Relaxed structures: I41md NbAs(001) on Fm-3m TiN(100)

4 cells of NbAs(001) on 5 of TiN(100), with [100] along [01-3]; the film is strained by −3.1% and −3.1% in the plane and +3.5% along its normal. The learned potential PET-MAD placed the film on the substrate, for up to three pairs of terminations. DFT then relaxed up to 6 Å on each side of the interface, with the rest of the substrate held and the rest of the film rigid, and the same atoms of each slab alone.

The strained slab of I41md NbAs(001) alone (16 As and 16 Nb atoms), relaxed in r2SCAN+rVV10:
32
Lattice="2.9929 5.9858 0 -5.9858 2.9929 0 0 0 23.04" pbc="T T F"
Nb -2.236 2.244 6.479
Nb -5.229 3.741 6.479
Nb -0.739 5.237 6.479
Nb -3.732 6.734 6.479
As 0.009 2.993 7.4
As -2.984 4.489 7.4
As 1.505 5.986 7.4
As -1.488 7.482 7.4
Nb -0.739 1.496 9.391
Nb -3.732 2.993 9.391
Nb 0.757 4.489 9.391
Nb -2.236 5.986 9.391
As -1.488 3.741 10.442
As -4.481 5.237 10.442
As 0.009 6.734 10.442
As -2.984 8.23 10.442
Nb 0.009 2.993 12.428
Nb -2.984 4.489 12.428
Nb 1.505 5.986 12.428
Nb -1.487 7.482 12.428
As -2.237 2.244 13.462
As -5.23 3.74 13.462
As -0.74 5.237 13.462
As -3.733 6.733 13.462
Nb -1.491 3.745 15.46
Nb -4.484 5.241 15.46
Nb 0.005 6.738 15.46
Nb -2.987 8.234 15.46
As -0.745 1.5 16.473
As -3.738 2.996 16.473
As 0.752 4.493 16.473
As -2.241 5.989 16.473
